Relaxed point defects in Sc2RuAl3 (P63/mmc)

Each is one defect in a periodic cell, named by the atoms that it adds and removes. Nearby atoms may have rearranged, and its site needn't be the most stable one. Unless it was free, the lattice is the bulk crystal's, which may come from another functional.

One Sc vacancy (Al24Ru8Sc15, net moment 0.8 μB), relaxed in r2SCAN:
47
Lattice="-5.2813 0 8.5281 -5.2813 0 -8.5281 5.2813 -9.1475 0" pbc="T T T"
Al -1.309 -8.436 -6.412
Al -2.673 -6.069 -6.422
Al -3.959 -3.815 -6.357
Al -5.281 -1.526 -6.349
Sc 0 -6.111 -4.819
Sc -2.625 -1.511 -4.726
Ru 0 -9.094 -4.268
Ru -2.591 -4.607 -4.285
Sc -2.635 -7.605 -3.798
Sc -5.281 -3.071 -3.781
Al -1.333 -5.338 -2.153
Al 1.333 -5.338 -2.153
Al -2.644 -3.073 -2.164
Al -1.305 -0.751 -2.156
Al 0 -7.642 -2.122
Al -3.94 -5.329 -2.124
Al -6.583 -0.755 -2.132
Al -3.98 -0.755 -2.132
Sc 0 -3.05 -0.465
Sc -2.77 -7.555 -0.436
Sc 2.77 -7.555 -0.436
Sc -5.281 -3.199 -0.443
Ru -2.541 -4.512 -0.008
Ru 2.541 -4.512 -0.008
Ru 0 -0.119 -0.005
Ru -5.281 -0.009 -0.011
Sc 0 -6.105 0.449
Sc -7.919 -1.527 0.454
Sc -2.644 -1.527 0.454
Al -3.973 -8.436 2.116
Al -1.308 -8.396 2.098
Al 1.308 -8.396 2.098
Al -2.608 -6.069 2.106
Al -6.647 -3.803 2.106
Al -3.915 -3.803 2.106
Al -5.281 -1.513 2.099
Al -1.323 -3.815 2.171
Sc 0 -6.128 3.8
Sc -2.657 -1.511 3.803
Ru -2.69 -4.607 4.243
Ru -5.281 0 4.238
Sc -2.646 -7.605 4.73
Sc -5.281 -3.079 4.699
Al 0 -7.646 6.409
Al -1.342 -5.329 6.404
Al -2.637 -3.073 6.365
Al -3.976 -0.751 6.372

One Ru vacancy (Al24Ru7Sc16, net moment 1 μB), relaxed in r2SCAN:
47
Lattice="-5.2813 0 8.5281 -5.2813 0 -8.5281 5.2813 -9.1475 0" pbc="T T T"
Al -1.316 -8.381 -6.359
Al -2.637 -6.086 -6.393
Al -3.949 -3.816 -6.407
Al -5.281 -1.516 -6.376
Sc -2.687 -1.519 -4.769
Sc 0 -6.13 -4.73
Ru -2.661 -4.574 -4.264
Ru -5.281 -0.009 -4.257
Sc -2.687 -7.629 -3.759
Sc -5.281 -3.071 -3.771
Al -1.316 -0.766 -2.169
Al 0 -7.638 -2.139
Al -3.949 -5.331 -2.121
Al -1.331 -5.327 -2.142
Al 1.331 -5.327 -2.142
Al -2.637 -3.061 -2.135
Al -6.591 -0.756 -2.132
Al -3.972 -0.756 -2.132
Sc -2.571 -7.586 -0.454
Sc 2.571 -7.586 -0.454
Sc 0 -3.124 -0.474
Sc -5.281 -3.048 -0.479
Ru -2.641 -4.574 0
Ru 2.641 -4.574 0
Ru -5.281 0 0
Sc 0 -6.099 0.479
Sc -5.281 -6.023 0.474
Sc -7.852 -1.561 0.454
Sc -2.711 -1.561 0.454
Al -1.31 -8.392 2.132
Al 1.31 -8.392 2.132
Al -2.644 -6.086 2.135
Al -6.613 -3.821 2.142
Al -3.95 -3.821 2.142
Al -1.332 -3.816 2.121
Al -5.281 -1.51 2.139
Al -3.965 -8.381 2.169
Sc 0 -6.077 3.771
Sc -2.594 -1.519 3.759
Ru 0 -9.138 4.257
Ru -2.62 -4.574 4.264
Sc -5.281 -3.017 4.73
Sc -2.594 -7.629 4.769
Al 0 -7.632 6.376
Al -1.332 -5.331 6.407
Al -2.644 -3.061 6.393
Al -3.965 -0.766 6.359

One Al vacancy (Al23Ru8Sc16, net moment 3.1 μB), relaxed in r2SCAN:
47
Lattice="-5.2813 0 8.5281 -5.2813 0 -8.5281 5.2813 -9.1475 0" pbc="T T T"
Al -1.3 -8.4 -6.396
Al -2.641 -6.086 -6.396
Al -3.948 -3.828 -6.396
Al -5.284 -1.519 -6.396
Sc -0.042 -6.091 -4.712
Sc -2.641 -1.508 -4.734
Ru 0.024 -9.126 -4.269
Ru -2.641 -4.568 -4.258
Sc -2.641 -7.636 -3.799
Sc -5.268 -3.054 -3.805
Al -6.583 -0.761 -2.15
Al 0 -7.64 -2.132
Al -3.945 -5.337 -2.124
Al -1.336 -5.337 -2.124
Al 1.336 -5.337 -2.14
Al -2.641 -3.079 -2.131
Al -3.979 -0.761 -2.114
Al -1.302 -0.761 -2.114
Sc -2.641 -7.619 -0.49
Sc 2.641 -7.636 -0.465
Sc -5.295 -3.054 -0.459
Sc 0.014 -3.054 -0.459
Ru -5.257 -9.126 0.005
Ru -0.024 -9.126 0.005
Ru -2.641 -4.553 -0.007
Sc -5.323 -6.091 0.448
Sc 0.042 -6.091 0.448
Sc -2.641 -1.551 0.477
Sc -7.922 -1.508 0.47
Al -3.952 -8.384 2.132
Al -1.329 -8.384 2.132
Al 1.3 -8.4 2.132
Al -3.93 -3.94 2.132
Al -1.351 -3.94 2.132
Al -6.615 -3.828 2.132
Al -5.279 -1.519 2.132
Sc 0.042 -6.091 3.816
Sc -2.641 -1.551 3.787
Ru -0.024 -9.126 4.259
Ru -2.641 -4.553 4.271
Sc -5.295 -3.054 4.723
Sc -2.641 -7.619 4.754
Al 0 -7.64 6.396
Al -1.336 -5.337 6.388
Al -2.641 -3.079 6.395
Al -3.979 -0.761 6.378
Ru -2.641 -4.568 8.522
